Relaxed crystal structures

Ag16HgGa8Al7Te32 (I-4), relaxed in r2SCAN+rVV10:
{"group": "I-4", "cell": {"a": 12.693, "c": 24.146}, "sites": [["Ag", "2a", 0, 0, 0], ["Ag", "2b", 0, 0, 0.5], ["Ag", "4f", 0, 0.5, 0.001], ["Ag", "8g", 0.0006, 0.2475, 0.1226], ["Ag", "8g", 0.0019, 0.7506, 0.6259], ["Ag", "8g", 0.2471, 0.2505, 0.7503], ["Hg", "2c", 0, 0.5, 0.25], ["Ga", "8g", 0.0006, 0.2512, 0.8752], ["Ga", "8g", 0.0052, 0.7516, 0.3751], ["Al", "2d", 0, 0.5, 0.75], ["Al", "4e", 0, 0, 0.2497], ["Al", "8g", 0.2478, 0.2503, 0.4992], ["Te", "8g", 0.114, 0.1263, 0.3119], ["Te", "8g", 0.1155, 0.1246, 0.8133], ["Te", "8g", 0.115, 0.624, 0.8125], ["Te", "8g", 0.1232, 0.3644, 0.4365], ["Te", "8g", 0.1233, 0.8632, 0.9391], ["Te", "8g", 0.1247, 0.6308, 0.3159], ["Te", "8g", 0.1255, 0.3662, 0.9381], ["Te", "8g", 0.1269, 0.8688, 0.4386]]}

Ag16Ga8Al7SbTe32 (I-4), relaxed in PBEsol:
{"group": "I-4", "cell": {"a": 12.587, "c": 24.42}, "sites": [["Ag", "2a", 0, 0, 0], ["Ag", "2b", 0, 0, 0.5], ["Ag", "4f", 0, 0.5, 0.5001], ["Ag", "8g", 0.0022, 0.2507, 0.126], ["Ag", "8g", 0.003, 0.2455, 0.6217], ["Ag", "8g", 0.2459, 0.7475, 0.2515], ["Ga", "8g", 0.0002, 0.2512, 0.3753], ["Ga", "8g", 0.0035, 0.2447, 0.8772], ["Al", "2c", 0, 0.5, 0.25], ["Al", "4e", 0, 0, 0.2502], ["Al", "8g", 0.2487, 0.7496, 0.9994], ["Sb", "2d", 0, 0.5, 0.75], ["Te", "8g", 0.1161, 0.8742, 0.8123], ["Te", "8g", 0.1167, 0.3763, 0.3125], ["Te", "8g", 0.1167, 0.8749, 0.3131], ["Te", "8g", 0.1231, 0.1345, 0.4391], ["Te", "8g", 0.1227, 0.6338, 0.9373], ["Te", "8g", 0.1253, 0.6322, 0.438], ["Te", "8g", 0.1276, 0.8717, 0.061], ["Te", "8g", 0.1324, 0.3628, 0.8197]]}

DyAg16Ga8Al7Te32 (I-4), relaxed in r2SCAN+rVV10:
{"group": "I-4", "cell": {"a": 12.697, "c": 24.315}, "sites": [["Ag", "2a", 0, 0, 0], ["Ag", "2b", 0, 0, 0.5], ["Ag", "4f", 0, 0.5, 0.0004], ["Ag", "8g", 0.0009, 0.2487, 0.1227], ["Ag", "8g", 0.0006, 0.253, 0.6262], ["Ag", "8g", 0.2461, 0.2535, 0.7473], ["Dy", "2c", 0, 0.5, 0.25], ["Ga", "8g", 0.0001, 0.2497, 0.8755], ["Ga", "8g", 0.0038, 0.2424, 0.3779], ["Al", "2d", 0, 0.5, 0.75], ["Al", "4e", 0, 0, 0.2498], ["Al", "8g", 0.249, 0.7492, 0.4991], ["Te", "8g", 0.1135, 0.3746, 0.812], ["Te", "8g", 0.1141, 0.8761, 0.313], ["Te", "8g", 0.1149, 0.8759, 0.8132], ["Te", "8g", 0.1226, 0.6365, 0.437], ["Te", "8g", 0.1241, 0.1359, 0.9391], ["Te", "8g", 0.1248, 0.635, 0.9379], ["Te", "8g", 0.1264, 0.3609, 0.3183], ["Te", "8g", 0.1292, 0.8706, 0.5603]]}

HgTe (F-43m), no spin, relaxed in r2SCAN+rVV10:
{"group": "F-43m", "cell": {"a": 6.529}, "sites": [["Hg", "4a", 0, 0, 0], ["Te", "4c", 0.25, 0.25, 0.25]]}

Ag16InGa8Al7Te32 (I-4), relaxed in r2SCAN+rVV10:
{"group": "I-4", "cell": {"a": 12.694, "c": 24.19}, "sites": [["Ag", "2a", 0, 0, 0], ["Ag", "2b", 0, 0, 0.5], ["Ag", "4f", 0, 0.5, 0.0001], ["Ag", "8g", 0.001, 0.2502, 0.6257], ["Ag", "8g", 0.0015, 0.2473, 0.1232], ["Ag", "8g", 0.2473, 0.7483, 0.751], ["In", "2c", 0, 0.5, 0.25], ["Ga", "8g", 0.0002, 0.2506, 0.8754], ["Ga", "8g", 0.0018, 0.2477, 0.3761], ["Al", "2d", 0, 0.5, 0.75], ["Al", "4e", 0, 0, 0.2499], ["Al", "8g", 0.2492, 0.75, 0.4996], ["Te", "8g", 0.1143, 0.8745, 0.3123], ["Te", "8g", 0.1144, 0.875, 0.8128], ["Te", "8g", 0.1146, 0.3756, 0.8124], ["Te", "8g", 0.1234, 0.3687, 0.316], ["Te", "8g", 0.1243, 0.136, 0.9386], ["Te", "8g", 0.1241, 0.6353, 0.4374], ["Te", "8g", 0.1253, 0.6345, 0.9378], ["Te", "8g", 0.1266, 0.1325, 0.4384]]}

YAg16Ga8Al7Te32 (I-4), relaxed in r2SCAN+rVV10:
{"group": "I-4", "cell": {"a": 12.7, "c": 24.31}, "sites": [["Ag", "2a", 0, 0, 0], ["Ag", "2b", 0, 0, 0.5], ["Ag", "4f", 0, 0.5, 0.0003], ["Ag", "8g", 0.001, 0.2486, 0.1229], ["Ag", "8g", 0.0007, 0.2529, 0.6262], ["Ag", "8g", 0.2456, 0.2539, 0.7472], ["Y", "2c", 0, 0.5, 0.25], ["Ga", "8g", 0.0001, 0.2496, 0.8756], ["Ga", "8g", 0.0039, 0.2425, 0.378], ["Al", "2d", 0, 0.5, 0.75], ["Al", "4e", 0, 0, 0.2499], ["Al", "8g", 0.249, 0.7492, 0.4991], ["Te", "8g", 0.1133, 0.3748, 0.8121], ["Te", "8g", 0.114, 0.876, 0.313], ["Te", "8g", 0.1148, 0.8759, 0.8132], ["Te", "8g", 0.1227, 0.6363, 0.4369], ["Te", "8g", 0.1242, 0.1358, 0.9391], ["Te", "8g", 0.1249, 0.635, 0.9379], ["Te", "8g", 0.1269, 0.3604, 0.3182], ["Te", "8g", 0.1292, 0.8706, 0.5603]]}

Ag16BiGa8Al7Te32 (I-4), relaxed in r2SCAN+rVV10:
{"group": "I-4", "cell": {"a": 12.716, "c": 24.298}, "sites": [["Ag", "2a", 0, 0, 0], ["Ag", "2b", 0, 0, 0.5], ["Ag", "4f", 0, 0.5, 0.0004], ["Ag", "8g", 0.0029, 0.244, 0.1203], ["Ag", "8g", 0.0025, 0.2502, 0.6265], ["Ag", "8g", 0.244, 0.7466, 0.7527], ["Bi", "2c", 0, 0.5, 0.25], ["Ga", "8g", 0.0001, 0.2521, 0.8758], ["Ga", "8g", 0.0051, 0.2442, 0.3771], ["Al", "2d", 0, 0.5, 0.75], ["Al", "4e", 0, 0, 0.2493], ["Al", "8g", 0.2476, 0.7497, 0.4989], ["Te", "8g", 0.1128, 0.874, 0.312], ["Te", "8g", 0.1142, 0.3765, 0.8124], ["Te", "8g", 0.1138, 0.8751, 0.8138], ["Te", "8g", 0.1223, 0.1384, 0.94], ["Te", "8g", 0.1218, 0.6365, 0.4368], ["Te", "8g", 0.126, 0.634, 0.9381], ["Te", "8g", 0.1286, 0.1291, 0.4393], ["Te", "8g", 0.1341, 0.3606, 0.3204]]}

Ag16ZnGa8Al7Te32 (I-4), relaxed in r2SCAN+rVV10:
{"group": "I-4", "cell": {"a": 12.673, "c": 24.059}, "sites": [["Ag", "2a", 0, 0, 0], ["Ag", "2b", 0, 0, 0.5], ["Ag", "4f", 0, 0.5, 0.0009], ["Ag", "8g", 0.0006, 0.2495, 0.6253], ["Ag", "8g", 0.0023, 0.7493, 0.1249], ["Ag", "8g", 0.2486, 0.2504, 0.2509], ["Zn", "2c", 0, 0.5, 0.25], ["Ga", "8g", 0.0004, 0.7498, 0.8749], ["Ga", "8g", 0.0036, 0.2511, 0.3739], ["Al", "2d", 0, 0.5, 0.75], ["Al", "4e", 0, 0, 0.2499], ["Al", "8g", 0.2488, 0.7498, 0.4996], ["Te", "8g", 0.1151, 0.8743, 0.3121], ["Te", "8g", 0.1156, 0.3752, 0.8123], ["Te", "8g", 0.116, 0.3755, 0.3121], ["Te", "8g", 0.1163, 0.8754, 0.8127], ["Te", "8g", 0.1245, 0.6349, 0.4368], ["Te", "8g", 0.1253, 0.1336, 0.4379], ["Te", "8g", 0.1246, 0.1352, 0.9381], ["Te", "8g", 0.1251, 0.6341, 0.9379]]}

Ag16CdGa8Al7Te32 (I-4), relaxed in r2SCAN+rVV10:
{"group": "I-4", "cell": {"a": 12.693, "c": 24.157}, "sites": [["Ag", "2a", 0, 0, 0], ["Ag", "2b", 0, 0, 0.5], ["Ag", "4f", 0, 0.5, 0.0009], ["Ag", "8g", 0.0006, 0.248, 0.1229], ["Ag", "8g", 0.0016, 0.7502, 0.6259], ["Ag", "8g", 0.2475, 0.2509, 0.7504], ["Cd", "2c", 0, 0.5, 0.25], ["Ga", "8g", 0.0006, 0.2508, 0.8753], ["Ga", "8g", 0.0054, 0.7517, 0.3752], ["Al", "2d", 0, 0.5, 0.75], ["Al", "4e", 0, 0, 0.2497], ["Al", "8g", 0.2479, 0.2504, 0.4992], ["Te", "8g", 0.114, 0.126, 0.3121], ["Te", "8g", 0.1148, 0.6242, 0.8124], ["Te", "8g", 0.1156, 0.1246, 0.8132], ["Te", "8g", 0.1232, 0.3643, 0.4365], ["Te", "8g", 0.124, 0.631, 0.3157], ["Te", "8g", 0.1235, 0.8634, 0.9391], ["Te", "8g", 0.1254, 0.3661, 0.9381], ["Te", "8g", 0.127, 0.8688, 0.4387]]}

YAg16Ga8Al7Te32 (I-4), relaxed in HSEsol:
{"group": "I-4", "cell": {"a": 12.603, "c": 24.242}, "sites": [["Ag", "2a", 0, 0, 0], ["Ag", "2b", 0, 0, 0.5], ["Ag", "4f", 0, 0.5, 0.0005], ["Ag", "8g", 0.0011, 0.2477, 0.1226], ["Ag", "8g", 0.0012, 0.2525, 0.6258], ["Ag", "8g", 0.2458, 0.2537, 0.748], ["Y", "2c", 0, 0.5, 0.25], ["Ga", "8g", 0.0004, 0.75, 0.8754], ["Ga", "8g", 0.0033, 0.2426, 0.3779], ["Al", "2d", 0, 0.5, 0.75], ["Al", "4e", 0, 0, 0.2498], ["Al", "8g", 0.249, 0.251, 0.0008], ["Te", "8g", 0.1135, 0.3752, 0.8125], ["Te", "8g", 0.1144, 0.8757, 0.3129], ["Te", "8g", 0.1154, 0.8754, 0.813], ["Te", "8g", 0.1234, 0.1361, 0.9389], ["Te", "8g", 0.1228, 0.636, 0.4368], ["Te", "8g", 0.1248, 0.6348, 0.9382], ["Te", "8g", 0.1269, 0.3609, 0.3187], ["Te", "8g", 0.1289, 0.1292, 0.4396]]}
